Relaxed structures from a DFT study of WF6 adsorbed on Ge(100)-(2×1), with one OH and one H on each dimer, and every OH on the same side of the row

They can include metastable forms and reference structures, such as a clean host or a free molecule. Learned potentials proposed many of the starting structures, and made any amorphous part.

A slab (F6Ge56H24O4W), relaxed in r2SCAN+rVV10 with the first 32 atoms held:
91
Lattice="11.3135 0 0 0 11.3135 0 0 0 32" pbc="T T F"
H 3.679 0.85 5.012
H 9.329 0.845 5
H 4.81 1.982 5.005
H 10.466 1.981 5.005
H 0.845 3.673 5
H 6.507 3.678 5.011
H 1.98 4.81 5.005
H 7.639 4.811 5.005
H 3.673 6.502 5
H 9.335 6.507 5.012
H 4.809 7.638 5.005
H 10.467 7.639 5.005
H 0.85 9.335 5.012
H 6.502 9.33 5
H 1.982 10.467 5.005
H 7.637 10.466 5.005
Ge 2.828 0 5.94
Ge 8.485 0 5.94
Ge 0 2.828 5.94
Ge 5.657 2.828 5.94
Ge 2.828 5.657 5.94
Ge 8.485 5.657 5.94
Ge 0 8.485 5.94
Ge 5.657 8.485 5.94
Ge 1.414 1.414 7.354
Ge 7.071 1.414 7.354
Ge 4.243 4.243 7.354
Ge 9.899 4.243 7.354
Ge 1.414 7.071 7.354
Ge 7.071 7.071 7.354
Ge 4.243 9.899 7.354
Ge 9.899 9.899 7.354
Ge 11.295 0.022 8.764
Ge 2.805 2.849 8.762
Ge 8.518 2.813 8.756
Ge 0.011 5.631 8.758
Ge 5.636 5.682 8.762
Ge 2.852 8.478 8.76
Ge 8.462 8.504 8.763
Ge 5.671 11.282 8.756
Ge 4.228 1.392 10.085
Ge 7.097 4.261 10.082
Ge 9.895 7.066 10.093
Ge 1.43 9.918 10.103
Ge 1.4 4.237 10.248
Ge 4.244 7.086 10.248
Ge 9.906 1.422 10.254
Ge 7.057 9.889 10.252
Ge 5.711 2.779 11.388
Ge 0.038 8.456 11.43
Ge 2.816 0.023 11.517
Ge 8.471 5.684 11.498
Ge 11.31 2.836 11.736
Ge 2.809 5.675 11.674
Ge 5.639 8.493 11.738
Ge 8.486 11.304 11.679
Ge 4.324 4.134 12.84
Ge 9.988 9.806 12.914
Ge 7.009 1.462 13.001
Ge 9.824 4.337 13.03
Ge 1.345 7.14 13.034
Ge 1.458 1.361 13.104
Ge 7.13 7.037 13.084
Ge 4.149 9.974 13.054
Ge 6.187 5.022 14.133
Ge 3.438 2.342 14.214
Ge 5.16 0.51 14.292
Ge 7.989 3.304 14.271
Ge 10.796 6.182 14.307
Ge 9.066 8.009 14.275
Ge 2.293 9 14.313
Ge 0.479 10.743 14.268
F 5.318 7.785 15.628
H 5.534 0.187 15.745
H 8.279 2.984 15.742
H 11.178 5.813 15.746
O 3.326 3.274 15.781
O 5.384 5.193 15.844
H 2.637 8.629 15.76
O 8.898 8.847 15.849
H 4.554 4.668 15.949
O 11.216 11.168 15.906
F 7.318 6.37 16.232
H 10.516 10.553 16.173
H 3.004 2.774 16.539
H 8.438 8.327 16.523
W 5.682 6.79 17.172
F 3.973 6.06 17.459
F 7.008 7.926 17.884
F 4.744 8.133 18.049
F 6.207 5.591 18.466

A slab (F6Ge56H24O4W), relaxed in r2SCAN+rVV10 with the first 32 atoms held:
91
Lattice="11.3135 0 0 0 11.3135 0 0 0 32" pbc="T T F"
H 3.679 0.85 5.012
H 9.329 0.845 5
H 4.81 1.982 5.005
H 10.466 1.981 5.005
H 0.845 3.673 5
H 6.507 3.678 5.011
H 1.98 4.81 5.005
H 7.639 4.811 5.005
H 3.673 6.502 5
H 9.335 6.507 5.012
H 4.809 7.638 5.005
H 10.467 7.639 5.005
H 0.85 9.335 5.012
H 6.502 9.33 5
H 1.982 10.467 5.005
H 7.637 10.466 5.005
Ge 2.828 0 5.94
Ge 8.485 0 5.94
Ge 0 2.828 5.94
Ge 5.657 2.828 5.94
Ge 2.828 5.657 5.94
Ge 8.485 5.657 5.94
Ge 0 8.485 5.94
Ge 5.657 8.485 5.94
Ge 1.414 1.414 7.354
Ge 7.071 1.414 7.354
Ge 4.243 4.243 7.354
Ge 9.899 4.243 7.354
Ge 1.414 7.071 7.354
Ge 7.071 7.071 7.354
Ge 4.243 9.899 7.354
Ge 9.899 9.899 7.354
Ge 11.289 0.02 8.762
Ge 8.496 2.803 8.758
Ge 2.807 2.853 8.762
Ge 0.023 5.65 8.761
Ge 5.633 5.676 8.763
Ge 2.843 8.453 8.756
Ge 8.467 8.508 8.765
Ge 5.689 11.298 8.756
Ge 4.268 1.432 10.082
Ge 7.066 4.237 10.094
Ge 9.914 7.09 10.104
Ge 1.398 9.877 10.085
Ge 9.884 1.409 10.248
Ge 1.415 4.257 10.248
Ge 4.228 7.06 10.252
Ge 7.076 9.906 10.254
Ge 8.522 5.627 11.43
Ge 2.882 11.263 11.388
Ge 5.642 2.855 11.498
Ge 11.3 8.508 11.518
Ge 8.48 0.007 11.736
Ge 11.293 2.846 11.674
Ge 2.81 5.665 11.738
Ge 5.657 8.475 11.68
Ge 1.494 1.305 12.839
Ge 7.157 6.976 12.916
Ge 6.994 1.508 13.03
Ge 9.829 4.311 13.034
Ge 4.179 9.947 13.002
Ge 4.3 4.208 13.085
Ge 1.319 7.145 13.054
Ge 9.941 9.845 13.104
Ge 3.355 2.194 14.134
Ge 0.607 10.827 14.214
Ge 5.158 0.476 14.272
Ge 7.967 3.352 14.306
Ge 6.237 5.178 14.277
Ge 10.777 6.171 14.314
Ge 8.962 7.913 14.269
Ge 2.33 8.995 14.293
F 2.495 4.967 15.641
H 5.45 0.155 15.742
H 8.349 2.983 15.746
H 2.704 8.672 15.746
O 0.492 0.444 15.781
O 2.547 2.37 15.842
H 11.121 5.799 15.761
H 1.718 1.844 15.947
O 6.069 6.012 15.852
O 8.385 8.338 15.907
F 4.486 3.536 16.234
H 7.686 7.722 16.173
H 5.616 5.487 16.527
H 0.163 11.259 16.537
W 2.853 3.959 17.178
F 1.135 3.244 17.452
F 4.188 5.076 17.902
F 1.926 5.302 18.067
F 3.362 2.743 18.462

A slab (F6Ge56H24O4W), relaxed in r2SCAN+rVV10 with the first 32 atoms held:
91
Lattice="11.3135 0 0 0 11.3135 0 0 0 32" pbc="T T F"
H 3.679 0.85 5.012
H 9.329 0.845 5
H 4.81 1.982 5.005
H 10.466 1.981 5.005
H 0.845 3.673 5
H 6.507 3.678 5.011
H 1.98 4.81 5.005
H 7.639 4.811 5.005
H 3.673 6.502 5
H 9.335 6.507 5.012
H 4.809 7.638 5.005
H 10.467 7.639 5.005
H 0.85 9.335 5.012
H 6.502 9.33 5
H 1.982 10.467 5.005
H 7.637 10.466 5.005
Ge 2.828 0 5.94
Ge 8.485 0 5.94
Ge 0 2.828 5.94
Ge 5.657 2.828 5.94
Ge 2.828 5.657 5.94
Ge 8.485 5.657 5.94
Ge 0 8.485 5.94
Ge 5.657 8.485 5.94
Ge 1.414 1.414 7.354
Ge 7.071 1.414 7.354
Ge 4.243 4.243 7.354
Ge 9.899 4.243 7.354
Ge 1.414 7.071 7.354
Ge 7.071 7.071 7.354
Ge 4.243 9.899 7.354
Ge 9.899 9.899 7.354
Ge 11.295 0.022 8.764
Ge 2.805 2.848 8.761
Ge 8.517 2.814 8.758
Ge 0.01 5.631 8.759
Ge 5.636 5.681 8.763
Ge 2.852 8.477 8.76
Ge 8.462 8.503 8.762
Ge 5.672 11.281 8.756
Ge 4.228 1.391 10.084
Ge 7.096 4.261 10.086
Ge 9.892 7.064 10.096
Ge 1.429 9.916 10.102
Ge 1.4 4.236 10.247
Ge 4.245 7.084 10.249
Ge 9.905 1.421 10.254
Ge 7.059 9.888 10.251
Ge 5.71 2.777 11.389
Ge 0.037 8.454 11.429
Ge 2.816 0.022 11.515
Ge 8.468 5.685 11.507
Ge 11.31 2.834 11.735
Ge 2.81 5.671 11.674
Ge 5.642 8.492 11.736
Ge 8.488 11.301 11.679
Ge 4.324 4.133 12.843
Ge 9.988 9.802 12.916
Ge 7.01 1.46 12.999
Ge 9.826 4.334 13.031
Ge 1.345 7.136 13.031
Ge 4.151 9.974 13.05
Ge 1.458 1.357 13.102
Ge 7.124 7.039 13.1
Ge 6.189 5.015 14.138
Ge 3.434 2.34 14.214
Ge 5.16 0.511 14.29
Ge 7.992 3.3 14.269
Ge 10.799 6.177 14.308
Ge 9.071 8.004 14.281
Ge 2.298 8.994 14.308
Ge 0.482 10.738 14.269
H 5.534 0.188 15.743
H 8.278 2.98 15.74
H 11.181 5.81 15.748
O 3.308 3.263 15.785
O 5.397 5.164 15.841
H 2.654 8.615 15.75
H 4.556 4.661 15.946
O 8.909 8.842 15.853
O 11.223 11.159 15.908
F 7.453 6.163 16.241
F 5.367 7.774 16.239
H 10.519 10.547 16.171
H 2.972 2.759 16.534
H 8.441 8.329 16.53
W 5.951 6.453 17.418
F 4.127 6.04 17.58
F 7.245 7.75 17.883
F 6.549 4.89 18.189
F 5.522 6.974 19.144

A slab (F6Ge56H24O4W), relaxed in r2SCAN+rVV10 with the first 32 atoms held:
91
Lattice="11.3135 0 0 0 11.3135 0 0 0 32" pbc="T T F"
H 3.679 0.85 5.012
H 9.329 0.845 5
H 4.81 1.982 5.005
H 10.466 1.981 5.005
H 0.845 3.673 5
H 6.507 3.678 5.011
H 1.98 4.81 5.005
H 7.639 4.811 5.005
H 3.673 6.502 5
H 9.335 6.507 5.012
H 4.809 7.638 5.005
H 10.467 7.639 5.005
H 0.85 9.335 5.012
H 6.502 9.33 5
H 1.982 10.467 5.005
H 7.637 10.466 5.005
Ge 2.828 0 5.94
Ge 8.485 0 5.94
Ge 0 2.828 5.94
Ge 5.657 2.828 5.94
Ge 2.828 5.657 5.94
Ge 8.485 5.657 5.94
Ge 0 8.485 5.94
Ge 5.657 8.485 5.94
Ge 1.414 1.414 7.354
Ge 7.071 1.414 7.354
Ge 4.243 4.243 7.354
Ge 9.899 4.243 7.354
Ge 1.414 7.071 7.354
Ge 7.071 7.071 7.354
Ge 4.243 9.899 7.354
Ge 9.899 9.899 7.354
Ge 11.295 0.022 8.765
Ge 2.805 2.849 8.762
Ge 8.518 2.813 8.756
Ge 0.011 5.631 8.758
Ge 5.636 5.682 8.762
Ge 2.851 8.478 8.761
Ge 8.462 8.504 8.763
Ge 5.671 11.282 8.756
Ge 4.227 1.391 10.085
Ge 7.097 4.26 10.082
Ge 9.895 7.065 10.094
Ge 1.429 9.918 10.104
Ge 1.399 4.237 10.248
Ge 4.244 7.085 10.248
Ge 9.905 1.421 10.254
Ge 7.057 9.889 10.252
Ge 5.711 2.778 11.388
Ge 0.037 8.456 11.431
Ge 2.816 0.023 11.518
Ge 8.47 5.684 11.499
Ge 11.309 2.835 11.736
Ge 2.809 5.674 11.674
Ge 5.639 8.493 11.738
Ge 8.486 11.303 11.68
Ge 4.323 4.133 12.84
Ge 9.986 9.805 12.917
Ge 7.008 1.462 13.002
Ge 9.823 4.336 13.03
Ge 1.344 7.14 13.034
Ge 1.457 1.36 13.104
Ge 7.129 7.036 13.085
Ge 4.149 9.973 13.054
Ge 6.185 5.022 14.134
Ge 3.436 2.342 14.214
Ge 5.159 0.509 14.293
Ge 7.987 3.304 14.272
Ge 10.796 6.18 14.306
Ge 9.066 8.006 14.277
Ge 2.293 8.999 14.314
Ge 0.478 10.742 14.269
H 5.533 0.186 15.746
H 8.279 2.983 15.742
H 11.178 5.811 15.746
F 5.33 7.793 15.651
O 3.321 3.272 15.782
O 5.378 5.196 15.842
H 2.638 8.626 15.761
H 4.549 4.671 15.948
O 8.899 8.839 15.854
O 11.216 11.168 15.907
F 7.321 6.358 16.232
H 10.517 10.552 16.175
H 2.994 2.773 16.538
H 8.449 8.311 16.529
W 5.69 6.78 17.183
F 3.973 6.066 17.462
F 7.029 7.892 17.907
F 4.768 8.121 18.079
F 6.204 5.559 18.46

A slab (F6Ge56H24O4W), relaxed in r2SCAN+rVV10 with the first 32 atoms held:
91
Lattice="11.3135 0 0 0 11.3135 0 0 0 32" pbc="T T F"
H 3.679 0.85 5.012
H 9.329 0.845 5
H 4.81 1.982 5.005
H 10.466 1.981 5.005
H 0.845 3.673 5
H 6.507 3.678 5.011
H 1.98 4.81 5.005
H 7.639 4.811 5.005
H 3.673 6.502 5
H 9.335 6.507 5.012
H 4.809 7.638 5.005
H 10.467 7.639 5.005
H 0.85 9.335 5.012
H 6.502 9.33 5
H 1.982 10.467 5.005
H 7.637 10.466 5.005
Ge 2.828 0 5.94
Ge 8.485 0 5.94
Ge 0 2.828 5.94
Ge 5.657 2.828 5.94
Ge 2.828 5.657 5.94
Ge 8.485 5.657 5.94
Ge 0 8.485 5.94
Ge 5.657 8.485 5.94
Ge 1.414 1.414 7.354
Ge 7.071 1.414 7.354
Ge 4.243 4.243 7.354
Ge 9.899 4.243 7.354
Ge 1.414 7.071 7.354
Ge 7.071 7.071 7.354
Ge 4.243 9.899 7.354
Ge 9.899 9.899 7.354
Ge 11.289 0.02 8.761
Ge 8.5 2.803 8.76
Ge 2.81 2.85 8.76
Ge 0.024 5.642 8.76
Ge 5.635 5.675 8.761
Ge 2.842 8.461 8.76
Ge 8.465 8.509 8.76
Ge 5.683 11.298 8.761
Ge 4.255 1.426 10.092
Ge 7.064 4.234 10.093
Ge 9.911 7.086 10.091
Ge 1.404 9.893 10.093
Ge 1.417 4.245 10.247
Ge 4.235 7.064 10.247
Ge 9.889 1.405 10.252
Ge 7.079 9.908 10.251
Ge 8.511 5.639 11.426
Ge 2.85 11.296 11.428
Ge 5.655 2.835 11.493
Ge 11.303 8.5 11.494
Ge 8.485 -0.001 11.737
Ge 11.308 2.827 11.686
Ge 2.825 5.654 11.718
Ge 5.656 8.486 11.68
Ge 1.499 1.335 12.941
Ge 7.158 6.993 12.933
Ge 6.995 1.486 13.04
Ge 9.836 4.312 13
Ge 1.335 7.138 13.019
Ge 4.181 9.967 12.994
Ge 4.302 4.179 13.057
Ge 9.964 9.839 13.082
Ge 6.233 5.155 14.232
Ge 0.605 10.796 14.244
Ge 5.127 0.504 14.278
Ge 3.337 2.269 14.253
Ge 7.981 3.355 14.27
Ge 10.797 6.16 14.28
Ge 8.997 7.914 14.254
Ge 2.339 8.984 14.262
H 5.448 0.101 15.723
H 8.367 3.054 15.724
H 11.157 5.781 15.724
H 2.708 8.643 15.715
F 8.47 0.059 15.776
O 0.414 0.18 15.9
O 2.83 2.728 15.911
O 5.981 5.87 15.871
O 8.461 8.333 15.917
H 2.146 2.121 16.225
H 7.752 7.737 16.195
H 5.545 5.26 16.476
H 0.198 10.82 16.555
F 7.023 1.418 17.459
W 8.374 0.174 17.615
F 9.584 1.56 17.612
F 7.119 10.151 17.676
F 9.77 10.289 17.767
F 8.288 0.29 19.449

A slab (F6Ge56H24O4W), relaxed in r2SCAN+rVV10 with the first 32 atoms held:
91
Lattice="11.3135 0 0 0 11.3135 0 0 0 32" pbc="T T F"
H 3.679 0.85 5.012
H 9.329 0.845 5
H 4.81 1.982 5.005
H 10.466 1.981 5.005
H 0.845 3.673 5
H 6.507 3.678 5.011
H 1.98 4.81 5.005
H 7.639 4.811 5.005
H 3.673 6.502 5
H 9.335 6.507 5.012
H 4.809 7.638 5.005
H 10.467 7.639 5.005
H 0.85 9.335 5.012
H 6.502 9.33 5
H 1.982 10.467 5.005
H 7.637 10.466 5.005
Ge 2.828 0 5.94
Ge 8.485 0 5.94
Ge 0 2.828 5.94
Ge 5.657 2.828 5.94
Ge 2.828 5.657 5.94
Ge 8.485 5.657 5.94
Ge 0 8.485 5.94
Ge 5.657 8.485 5.94
Ge 1.414 1.414 7.354
Ge 7.071 1.414 7.354
Ge 4.243 4.243 7.354
Ge 9.899 4.243 7.354
Ge 1.414 7.071 7.354
Ge 7.071 7.071 7.354
Ge 4.243 9.899 7.354
Ge 9.899 9.899 7.354
Ge 11.286 0.019 8.759
Ge 8.501 2.8 8.756
Ge 2.81 2.85 8.763
Ge 0.023 5.644 8.76
Ge 5.637 5.677 8.759
Ge 2.843 8.463 8.757
Ge 8.465 8.509 8.766
Ge 5.682 11.3 8.761
Ge 4.256 1.424 10.095
Ge 7.061 4.227 10.085
Ge 9.912 7.085 10.1
Ge 1.408 9.898 10.087
Ge 1.413 4.247 10.247
Ge 4.245 7.077 10.241
Ge 9.878 1.397 10.251
Ge 7.077 9.912 10.258
Ge 8.508 5.624 11.425
Ge 2.854 11.292 11.43
Ge 5.663 2.83 11.493
Ge 11.31 8.509 11.494
Ge 11.3 2.813 11.673
Ge 2.835 5.669 11.697
Ge 5.647 8.508 11.694
Ge 8.467 0.007 11.755
Ge 1.495 1.336 12.923
Ge 7.145 6.989 12.926
Ge 4.297 4.188 13.027
Ge 9.823 4.279 12.997
Ge 1.368 7.157 13.006
Ge 4.171 9.981 13.022
Ge 6.973 1.486 13.075
Ge 9.983 9.871 13.087
Ge 9.087 7.839 14.117
Ge 3.317 2.298 14.226
Ge 6.22 5.151 14.219
Ge 10.863 6.101 14.235
Ge 5.088 0.531 14.303
Ge 7.977 3.345 14.313
Ge 2.329 9.001 14.294
Ge 0.601 10.83 14.273
F 7.367 9.697 15.207
H 11.154 5.794 15.707
H 2.711 8.63 15.733
H 5.325 0.199 15.77
H 8.348 3.025 15.766
O 5.848 5.923 15.838
O 0.377 0.267 15.88
O 2.816 2.833 15.862
F 8.674 7.808 15.928
H 2.173 2.217 16.24
H 5.362 5.351 16.442
H 6.204 7.389 16.446
H 11.003 11.131 16.392
F 9.419 10.114 16.606
O 6.351 8.235 16.967
F 7.261 11.248 16.982
W 7.711 9.435 17.1
F 8.798 8.434 18.22
F 6.993 9.85 18.761
